Relaxed structures: Pm-3m NiAl(110) on Pm-3m PdCu3(110)

3 cells of NiAl(110) on 2 of PdCu3(110), with [1-11] along [1-10]; the film is strained by +4.7% and +4.7% in the plane and −2.4% along its normal. The learned potential PET-MAD placed the film on the substrate, for up to three pairs of terminations. DFT then relaxed up to 6 Å on each side of the interface, with the rest of the substrate held and the rest of the film rigid, and the same atoms of each slab alone.

The interface (18 Al, 30 Cu, 18 Ni and 10 Pd atoms), relaxed in r2SCAN+rVV10:
76
Lattice="0 5.1834 0 -7.3305 0 0 0 0 38.4" pbc="T T F"
Cu -5.5 1.351 7.624
Cu -1.835 1.351 7.624
Cu -5.5 3.83 7.624
Cu -1.835 3.83 7.624
Cu -3.666 2.591 8.744
Cu -0.001 2.591 8.744
Pd -3.666 5.183 8.727
Pd -0.001 5.183 8.727
Cu -5.498 1.292 10.083
Cu -1.832 1.292 10.083
Cu -5.498 3.892 10.084
Cu -1.833 3.892 10.084
Cu -3.665 0 11.343
Cu 0 0 11.343
Pd -3.665 2.591 11.354
Pd 0.001 2.591 11.354
Cu -5.498 1.296 12.624
Cu -1.833 1.296 12.624
Cu -5.498 3.888 12.624
Cu -1.833 3.888 12.624
Pd -3.665 0 13.92
Pd 0 0 13.92
Cu -3.665 2.592 13.92
Cu 0 2.592 13.92
Cu -5.506 1.295 15.204
Cu -1.827 1.303 15.194
Cu -5.491 3.888 15.204
Cu -1.839 3.88 15.195
Cu -7.301 0.011 16.485
Pd -7.304 2.617 16.506
Pd -3.694 2.564 16.506
Cu -3.697 5.17 16.485
Cu -1.815 1.272 17.698
Cu -1.854 3.903 17.701
Cu -5.538 1.296 17.851
Cu -5.46 3.886 17.85
Pd -3.611 0.195 19.077
Cu -0.143 2.373 19.065
Cu -3.532 2.803 19.066
Pd -0.057 4.982 19.076
Al -1.842 5.168 20.88
Al -4.33 1.632 21.025
Ni -1.843 2.575 20.963
Al -6.695 3.535 21.031
Ni -4.293 4.156 21.147
Ni -6.733 1.014 21.153
Ni -3.023 0.787 22.956
Al -0.669 1.774 22.966
Ni -5.51 2.583 22.972
Al -3.025 3.389 22.961
Ni -0.671 4.376 22.96
Al -5.511 5.174 22.975
Ni -6.732 0.893 24.917
Al -4.28 1.695 24.921
Al -6.744 3.467 24.921
Ni -4.291 4.269 24.916
Al -1.848 5.174 24.945
Ni -1.848 2.583 24.956
Ni -3.07 0.853 26.915
Al -0.625 1.718 26.901
Ni -5.513 2.581 26.915
Al -3.068 3.446 26.901
Ni -0.626 4.309 26.915
Al -5.512 5.173 26.901
Ni -6.73 0.86 28.829
Ni -1.843 2.588 28.829
Ni -4.287 4.316 28.829
Al -4.29 1.721 28.88
Al -6.734 3.448 28.88
Al -1.847 5.176 28.88
Ni -3.063 0.862 30.737
Ni -5.506 2.59 30.737
Ni -0.62 4.318 30.737
Al -0.623 1.725 30.845
Al -3.066 3.453 30.845
Al -5.51 5.181 30.845

The strained slab of Pm-3m NiAl(110) alone (18 Al and 18 Ni atoms), relaxed in r2SCAN+rVV10:
36
Lattice="0 5.1834 0 -7.3305 0 0 0 0 23.04" pbc="T T F"
Al -4.293 1.716 6.572
Al -6.737 3.444 6.572
Al -1.85 5.172 6.572
Ni -6.736 0.852 6.699
Ni -1.849 2.58 6.699
Ni -4.293 4.308 6.699
Ni -3.072 0.851 8.588
Al -0.628 1.715 8.551
Ni -5.516 2.579 8.588
Al -3.072 3.443 8.551
Ni -0.629 4.306 8.588
Al -5.516 5.17 8.551
Ni -6.737 0.85 10.52
Al -4.294 1.715 10.531
Ni -1.85 2.578 10.52
Al -6.737 3.442 10.531
Ni -4.294 4.306 10.52
Al -1.85 5.17 10.531
Ni -3.073 0.85 12.51
Al -0.628 1.714 12.496
Ni -5.516 2.578 12.51
Al -3.071 3.442 12.496
Ni -0.629 4.305 12.51
Al -5.515 5.17 12.496
Ni -6.733 0.857 14.425
Ni -1.846 2.585 14.425
Ni -4.29 4.312 14.425
Al -4.293 1.717 14.476
Al -6.737 3.445 14.476
Al -1.849 5.173 14.476
Ni -3.066 0.859 16.333
Ni -5.509 2.587 16.333
Ni -0.623 4.314 16.333
Al -0.625 1.722 16.44
Al -3.069 3.45 16.44
Al -5.512 5.177 16.44

The interface (18 Al, 30 Cu, 18 Ni and 10 Pd atoms), relaxed in r2SCAN+rVV10:
76
Lattice="0 5.1834 0 -7.3305 0 0 0 0 38.4" pbc="T T F"
Pd -3.666 2.589 7.671
Pd -0.001 2.589 7.671
Cu -3.665 5.181 7.745
Cu 0 5.181 7.745
Cu -5.499 1.3 8.918
Cu -1.833 1.3 8.918
Cu -5.497 3.884 8.915
Cu -1.832 3.884 8.915
Pd -3.665 0 10.239
Pd 0 0 10.239
Cu -3.667 2.591 10.219
Cu -0.002 2.591 10.219
Cu -5.498 1.299 11.513
Cu -1.833 1.299 11.513
Cu -5.498 3.886 11.514
Cu -1.833 3.886 11.514
Cu -3.665 0 12.784
Cu 0 0 12.784
Pd -3.665 2.592 12.784
Pd 0 2.592 12.784
Cu -5.498 1.296 14.08
Cu -1.833 1.296 14.08
Cu -5.498 3.888 14.08
Cu -1.833 3.888 14.08
Pd -7.328 0.004 15.358
Pd -3.666 0.004 15.352
Cu -7.327 2.595 15.382
Cu -3.668 2.595 15.357
Cu -5.507 1.298 16.631
Cu -1.818 1.317 16.616
Cu -5.512 3.875 16.617
Cu -1.815 3.901 16.613
Cu -3.686 0.008 17.902
Pd -3.648 2.612 17.925
Cu -7.314 0.01 17.965
Pd -7.329 2.587 18.022
Cu -1.901 1.093 19.08
Cu -5.409 1.416 19.131
Cu -1.842 3.846 19.085
Cu -5.468 4.068 19.094
Al -3.57 3.808 20.811
Ni -3.575 1.205 20.908
Al -1.005 2.247 20.93
Al -6.008 0.3 21.096
Ni -5.951 2.889 21.101
Ni -1.07 4.855 21.054
Al -2.342 0.429 22.887
Ni -7.253 1.296 22.918
Al -4.704 2.048 22.916
Ni -2.334 3.018 22.875
Al -7.215 3.857 22.933
Ni -4.665 4.606 22.909
Al -5.967 0.368 24.852
Ni -3.532 1.225 24.895
Al -1.107 2.139 24.874
Ni -5.974 2.948 24.852
Al -3.516 3.822 24.888
Ni -1.091 4.747 24.871
Al -2.307 0.384 26.841
Al -4.75 2.112 26.841
Al -7.194 3.84 26.841
Ni -7.195 1.248 26.855
Ni -2.308 2.975 26.855
Ni -4.752 4.703 26.855
Al -5.972 0.387 28.821
Ni -3.525 1.255 28.77
Al -1.085 2.115 28.821
Ni -5.968 2.983 28.77
Al -3.529 3.843 28.821
Ni -1.081 4.71 28.77
Ni -7.188 1.257 30.677
Ni -2.301 2.984 30.677
Ni -4.745 4.712 30.677
Al -2.304 0.392 30.785
Al -4.748 2.12 30.785
Al -7.191 3.848 30.785
